Relaxed structures: ZnAl4As4S

In ZnAl4As4S, every As atom was replaced by P or Sb. Each began in the structure of ZnAl4As4S, and the atoms and the lattice relaxed within its symmetry.

ZnAl4P4S (R3m), relaxed in PBEsol:
{"group": "R3m", "cell": {"a": 3.857, "c": 47.117}, "sites": [["Al", "3a", 0, 0, 0.1989], ["Al", "3a", 0, 0, 0.3979], ["Al", "3a", 0, 0, 0.5991], ["Al", "3a", 0, 0, 0.7984], ["P", "3a", 0, 0, 0.0481], ["P", "3a", 0, 0, 0.2494], ["P", "3a", 0, 0, 0.4485], ["P", "3a", 0, 0, 0.8489], ["S", "3a", 0, 0, 0.6476], ["Zn", "3a", 0, 0, 0.9992]]}

ZnAl4P4S (R3m), relaxed in r2SCAN:
{"group": "R3m", "cell": {"a": 3.865, "c": 47.251}, "sites": [["Al", "3a", 0, 0, 0.1988], ["Al", "3a", 0, 0, 0.3981], ["Al", "3a", 0, 0, 0.599], ["Al", "3a", 0, 0, 0.7984], ["P", "3a", 0, 0, 0.0483], ["P", "3a", 0, 0, 0.2493], ["P", "3a", 0, 0, 0.4486], ["P", "3a", 0, 0, 0.8489], ["S", "3a", 0, 0, 0.6473], ["Zn", "3a", 0, 0, 0.9994]]}

ZnAl4Sb4S (R3m), relaxed in PBEsol:
{"group": "R3m", "cell": {"a": 4.282, "c": 51.642}, "sites": [["Al", "3a", 0, 0, 0.2011], ["Al", "3a", 0, 0, 0.3955], ["Al", "3a", 0, 0, 0.6038], ["Al", "3a", 0, 0, 0.7983], ["S", "3a", 0, 0, 0.6481], ["Sb", "3a", 0, 0, 0.0447], ["Sb", "3a", 0, 0, 0.2527], ["Sb", "3a", 0, 0, 0.4472], ["Sb", "3a", 0, 0, 0.8499], ["Zn", "3a", 0, 0, 0.9947]]}

ZnAl4Sb4S (R3m), relaxed in r2SCAN:
{"group": "R3m", "cell": {"a": 4.299, "c": 51.856}, "sites": [["Al", "3a", 0, 0, 0.201], ["Al", "3a", 0, 0, 0.3957], ["Al", "3a", 0, 0, 0.6036], ["Al", "3a", 0, 0, 0.7983], ["S", "3a", 0, 0, 0.6476], ["Sb", "3a", 0, 0, 0.0449], ["Sb", "3a", 0, 0, 0.2526], ["Sb", "3a", 0, 0, 0.4473], ["Sb", "3a", 0, 0, 0.8499], ["Zn", "3a", 0, 0, 0.995]]}

ZnAl4Sb4S (R3m), held on the lattice of ZnAl4As4S, relaxed in HSE06:
{"group": "R3m", "cell": {"a": 3.994, "c": 48.67}, "sites": [["Al", "3a", 0, 0, 0.2015], ["Al", "3a", 0, 0, 0.3953], ["Al", "3a", 0, 0, 0.6045], ["Al", "3a", 0, 0, 0.7985], ["S", "3a", 0, 0, 0.3506], ["Sb", "3a", 0, 0, 0.1502], ["Sb", "3a", 0, 0, 0.5532], ["Sb", "3a", 0, 0, 0.7472], ["Sb", "3a", 0, 0, 0.9562], ["Zn", "3a", 0, 0, 0.0067]]}

ZnAl4Sb4S (R3m), held on the lattice of ZnAl4As4S, relaxed in PBEsol:
{"group": "R3m", "cell": {"a": 3.981, "c": 48.471}, "sites": [["Al", "3a", 0, 0, 0.2018], ["Al", "3a", 0, 0, 0.3951], ["Al", "3a", 0, 0, 0.6053], ["Al", "3a", 0, 0, 0.7984], ["S", "3a", 0, 0, 0.6503], ["Sb", "3a", 0, 0, 0.0432], ["Sb", "3a", 0, 0, 0.2531], ["Sb", "3a", 0, 0, 0.4464], ["Sb", "3a", 0, 0, 0.8498], ["Zn", "3a", 0, 0, 0.9927]]}

ZnAl4Sb4S (R3m), held on the lattice of ZnAl4As4S, relaxed in r2SCAN:
{"group": "R3m", "cell": {"a": 3.987, "c": 48.568}, "sites": [["Al", "3a", 0, 0, 0.2016], ["Al", "3a", 0, 0, 0.3953], ["Al", "3a", 0, 0, 0.6048], ["Al", "3a", 0, 0, 0.7985], ["S", "3a", 0, 0, 0.6497], ["Sb", "3a", 0, 0, 0.0436], ["Sb", "3a", 0, 0, 0.2529], ["Sb", "3a", 0, 0, 0.4466], ["Sb", "3a", 0, 0, 0.8498], ["Zn", "3a", 0, 0, 0.9933]]}
